Relaxed structures: Fm-3m CaS(100) on F-43m AlSb(100)

5 cells of CaS(100) on 4 of AlSb(100), with [031] along [01-1]; the film is strained by −3.0% and −3.0% in the plane and +1.2% along its normal. The learned potential PET-MAD placed the film on the substrate, for up to three pairs of terminations. DFT then relaxed up to 6 Å on each side of the interface, with the rest of the substrate held and the rest of the film rigid, and the same atoms of each slab alone.

The interface (32 Al, 35 Ca, 35 S and 32 Sb atoms), relaxed in r2SCAN+rVV10:
134
Lattice="0 8.7189 0 -8.7189 0 0 0 0 56" pbc="T T F"
Sb -6.259 0.012 6.884
Sb -2.444 0.012 6.878
Sb -6.804 4.372 6.878
Sb -1.899 4.371 6.884
Al -8.712 0.039 7.617
Al -4.352 4.399 7.617
Al -6.523 2.194 8.464
Al -2.176 2.189 8.465
Al -6.535 6.549 8.465
Al -2.163 6.553 8.464
Sb -8.709 2.143 10.056
Sb -4.35 2.217 10.062
Sb -4.349 6.503 10.056
Sb -8.709 6.577 10.062
Al -4.359 0 11.595
Al 0 0 11.595
Al -4.359 4.359 11.595
Al 0 4.359 11.595
Sb -6.539 0 13.136
Sb -2.18 0 13.136
Sb -6.539 4.359 13.136
Sb -2.18 4.359 13.136
Al -6.539 2.18 14.677
Al -2.18 2.18 14.677
Al -6.539 6.539 14.677
Al -2.18 6.539 14.677
Sb -4.359 2.18 16.218
Sb 0 2.18 16.218
Sb -4.359 6.539 16.218
Sb 0 6.539 16.218
Al -4.359 0 17.76
Al 0 0 17.76
Al -4.359 4.359 17.76
Al 0 4.359 17.76
Sb -6.539 0 19.301
Sb -2.18 0 19.301
Sb -6.539 4.359 19.301
Sb -2.18 4.359 19.301
Al -6.539 2.18 20.842
Al -2.18 2.18 20.842
Al -6.539 6.539 20.842
Al -2.18 6.539 20.842
Sb -4.359 2.18 22.384
Sb 0 2.18 22.384
Sb -4.359 6.539 22.384
Sb 0 6.539 22.384
Al -4.359 0 23.925
Al 0 0 23.925
Al -4.359 4.359 23.925
Al 0 4.359 23.925
Sb -2.183 0.002 25.422
Sb -2.177 4.357 25.421
Sb -6.53 0.029 25.504
Sb -6.549 4.326 25.505
Al -2.184 2.18 26.951
Al -6.534 6.537 27.007
Al -2.175 6.539 26.95
Al -6.543 2.177 27.136
Sb -4.324 6.084 28.535
Sb -0.023 6.993 28.531
Sb -0.121 2.114 28.675
Sb -4.25 2.244 28.675
Al -0.663 4.611 29.307
Al -3.688 8.471 29.305
S -1.279 4.8 31.585
S -3.053 8.299 31.579
Ca -2.165 2.19 31.65
Ca -3.995 5.63 31.739
Ca -0.336 7.473 31.732
Ca -5.729 0.496 31.976
Ca -7.318 3.891 31.977
S -6.525 6.553 31.959
S -8.276 1.331 32.096
S -4.771 3.055 32.098
S -2.166 2.192 34.718
S -3.88 5.709 34.704
Ca -6.526 6.553 34.742
S -0.454 7.396 34.702
S -5.632 0.441 34.793
Ca -8.283 1.306 34.8
Ca -4.769 3.079 34.801
S -7.419 3.945 34.793
Ca -1.304 4.795 34.759
Ca -3.029 8.309 34.76
Ca -5.654 0.449 37.624
S -8.27 1.321 37.624
Ca -2.167 2.193 37.624
S -4.782 3.065 37.624
Ca -7.398 3.937 37.624
S -1.295 4.809 37.624
Ca -3.91 5.68 37.624
S -6.526 6.552 37.624
Ca -0.423 7.424 37.624
S -3.038 8.296 37.624
S -5.654 0.449 40.5
Ca -8.27 1.321 40.5
S -2.167 2.193 40.5
Ca -4.782 3.065 40.5
S -7.398 3.937 40.5
Ca -1.295 4.809 40.5
S -3.91 5.68 40.5
Ca -6.526 6.552 40.5
S -0.423 7.424 40.5
Ca -3.038 8.296 40.5
Ca -5.654 0.449 43.376
S -8.27 1.321 43.376
Ca -2.167 2.193 43.376
S -4.782 3.065 43.376
Ca -7.398 3.937 43.376
S -1.295 4.809 43.376
Ca -3.91 5.68 43.376
S -6.526 6.552 43.376
Ca -0.423 7.424 43.376
S -3.038 8.296 43.376
S -5.65 0.449 46.226
S -2.163 2.193 46.226
S -7.394 3.937 46.226
S -3.906 5.681 46.226
S -0.419 7.424 46.226
Ca -8.264 1.321 46.257
Ca -4.777 3.065 46.257
Ca -1.289 4.809 46.257
Ca -6.521 6.552 46.257
Ca -3.033 8.296 46.257
Ca -5.649 0.447 49.051
S -8.264 1.319 49.138
Ca -2.161 2.19 49.051
S -4.777 3.063 49.138
Ca -7.392 3.934 49.051
S -1.289 4.807 49.138
Ca -3.905 5.678 49.051
S -6.521 6.551 49.138
Ca -0.417 7.422 49.051
S -3.033 8.294 49.138

The strained slab of Fm-3m CaS(100) alone (35 Ca and 35 S atoms), relaxed in r2SCAN+rVV10:
70
Lattice="0 8.7189 0 -8.7189 0 0 0 0 30.72" pbc="T T F"
S -8.269 1.322 6.722
S -4.782 3.065 6.722
S -1.294 4.809 6.722
S -6.525 6.553 6.722
S -3.038 8.297 6.722
Ca -5.654 0.45 6.818
Ca -2.166 2.193 6.818
Ca -7.397 3.938 6.818
Ca -3.91 5.681 6.818
Ca -0.422 7.425 6.818
S -5.655 0.451 9.627
Ca -8.271 1.323 9.604
S -2.168 2.195 9.627
Ca -4.783 3.067 9.604
S -7.399 3.938 9.627
Ca -1.296 4.81 9.604
S -3.911 5.682 9.627
Ca -6.527 6.554 9.605
S -0.424 7.426 9.627
Ca -3.039 8.298 9.605
Ca -5.657 0.453 12.482
S -8.272 1.325 12.482
Ca -2.169 2.196 12.482
S -4.785 3.068 12.482
Ca -7.4 3.94 12.482
S -1.297 4.812 12.482
Ca -3.913 5.684 12.482
S -6.529 6.556 12.482
Ca -0.425 7.428 12.482
S -3.041 8.3 12.482
S -5.657 0.453 15.358
Ca -8.272 1.325 15.358
S -2.169 2.196 15.358
Ca -4.785 3.068 15.358
S -7.4 3.94 15.358
Ca -1.297 4.812 15.358
S -3.913 5.684 15.358
Ca -6.529 6.556 15.358
S -0.425 7.428 15.358
Ca -3.041 8.3 15.358
Ca -5.657 0.453 18.234
S -8.272 1.325 18.234
Ca -2.169 2.196 18.234
S -4.785 3.068 18.234
Ca -7.4 3.94 18.234
S -1.297 4.812 18.234
Ca -3.913 5.684 18.234
S -6.529 6.556 18.234
Ca -0.425 7.428 18.234
S -3.041 8.3 18.234
S -5.652 0.453 21.084
Ca -8.267 1.325 21.115
S -2.165 2.197 21.084
Ca -4.779 3.068 21.115
S -7.396 3.941 21.084
Ca -1.292 4.812 21.115
S -3.909 5.684 21.084
Ca -6.523 6.556 21.115
S -0.421 7.428 21.084
Ca -3.035 8.3 21.115
Ca -5.651 0.45 23.909
Ca -2.163 2.194 23.909
Ca -7.395 3.938 23.909
Ca -3.907 5.681 23.909
Ca -0.42 7.425 23.909
S -8.267 1.323 23.996
S -4.779 3.067 23.996
S -1.292 4.81 23.996
S -6.523 6.554 23.996
S -3.035 8.298 23.996

The interface (32 Al, 35 Ca, 35 S and 32 Sb atoms), relaxed in r2SCAN+rVV10:
134
Lattice="0 8.7189 0 -8.7189 0 0 0 0 60.48" pbc="T T F"
Sb -2.275 0.003 7.402
Sb -6.635 4.363 7.402
Al -2.163 1.557 9.41
Al -6.527 2.814 9.416
Al -6.522 5.917 9.41
Al -2.167 7.173 9.416
Sb -8.706 2.181 10.811
Sb -4.342 2.196 10.805
Sb -4.346 6.54 10.811
Sb -8.702 6.556 10.805
Al -8.699 0.006 12.368
Al -4.381 0.01 12.356
Al -4.339 4.366 12.368
Al -0.022 4.369 12.356
Sb -6.539 0 13.896
Sb -2.18 0 13.896
Sb -6.539 4.359 13.896
Sb -2.18 4.359 13.896
Al -6.539 2.18 15.437
Al -2.18 2.18 15.437
Al -6.539 6.539 15.437
Al -2.18 6.539 15.437
Sb -4.359 2.18 16.979
Sb 0 2.18 16.979
Sb -4.359 6.539 16.979
Sb 0 6.539 16.979
Al -4.359 0 18.52
Al 0 0 18.52
Al -4.359 4.359 18.52
Al 0 4.359 18.52
Sb -6.539 0 20.061
Sb -2.18 0 20.061
Sb -6.539 4.359 20.061
Sb -2.18 4.359 20.061
Al -6.539 2.18 21.602
Al -2.18 2.18 21.602
Al -6.539 6.539 21.602
Al -2.18 6.539 21.602
Sb -4.359 2.18 23.144
Sb 0 2.18 23.144
Sb -4.359 6.539 23.144
Sb 0 6.539 23.144
Al -4.359 0 24.685
Al 0 0 24.685
Al -4.359 4.359 24.685
Al 0 4.359 24.685
Sb -6.539 0 26.226
Sb -2.18 0 26.226
Sb -6.539 4.359 26.226
Sb -2.18 4.359 26.226
Al -6.517 2.192 27.74
Al -2.162 2.157 27.791
Al -6.537 6.513 27.816
Al -2.199 6.558 27.761
Sb -8.659 2.134 29.316
Sb -4.373 2.263 29.317
Sb -0.053 6.511 29.357
Sb -4.327 6.621 29.386
Al -0.607 4.281 30.734
Al -3.668 4.412 30.75
Al -8.052 8.677 30.75
Al -5.007 0.124 30.762
Sb -2.128 3.525 32.614
Sb -6.533 8.522 32.792
S -4.706 0.677 35.726
Ca -7.323 1.562 35.74
S -1.234 2.417 35.711
S -6.471 4.168 35.676
Ca -0.37 5.042 35.739
S -2.982 5.921 35.735
S -8.219 7.659 35.719
Ca -3.862 3.306 35.78
Ca -5.595 6.769 35.752
Ca -2.109 8.519 35.807
Ca -4.723 0.671 38.589
S -7.335 1.548 38.586
Ca -1.229 2.424 38.592
S -3.848 3.288 38.597
Ca -6.466 4.162 38.568
S -0.359 5.035 38.585
Ca -2.975 5.906 38.586
S -5.592 6.775 38.593
Ca -8.202 7.65 38.587
S -2.1 8.526 38.607
S -4.718 0.674 41.455
Ca -7.334 1.546 41.455
S -1.23 2.418 41.455
Ca -3.846 3.29 41.455
S -6.462 4.162 41.455
Ca -0.359 5.034 41.455
S -2.974 5.905 41.455
Ca -5.59 6.777 41.455
S -8.206 7.649 41.455
Ca -2.102 8.521 41.455
Ca -4.718 0.674 44.33
S -7.334 1.546 44.33
Ca -1.23 2.418 44.33
S -3.846 3.29 44.33
Ca -6.462 4.162 44.33
S -0.359 5.034 44.33
Ca -2.974 5.905 44.33
S -5.59 6.777 44.33
Ca -8.206 7.649 44.33
S -2.102 8.521 44.33
S -4.718 0.674 47.206
Ca -7.334 1.546 47.206
S -1.23 2.418 47.206
Ca -3.846 3.29 47.206
S -6.462 4.162 47.206
Ca -0.359 5.034 47.206
S -2.974 5.905 47.206
Ca -5.59 6.777 47.206
S -8.206 7.649 47.206
Ca -2.102 8.521 47.206
Ca -4.713 0.674 50.088
S -7.33 1.546 50.056
Ca -1.225 2.418 50.088
S -3.842 3.29 50.056
Ca -6.456 4.162 50.088
S -0.354 5.034 50.056
Ca -2.969 5.905 50.088
S -5.586 6.777 50.056
Ca -8.2 7.649 50.088
S -2.098 8.521 50.056
Ca -7.328 1.543 52.881
Ca -3.841 3.287 52.881
Ca -0.353 5.031 52.881
Ca -5.584 6.774 52.881
Ca -2.097 8.518 52.881
S -4.713 0.672 52.968
S -1.225 2.416 52.968
S -6.456 4.16 52.968
S -2.969 5.903 52.968
S -8.2 7.647 52.968
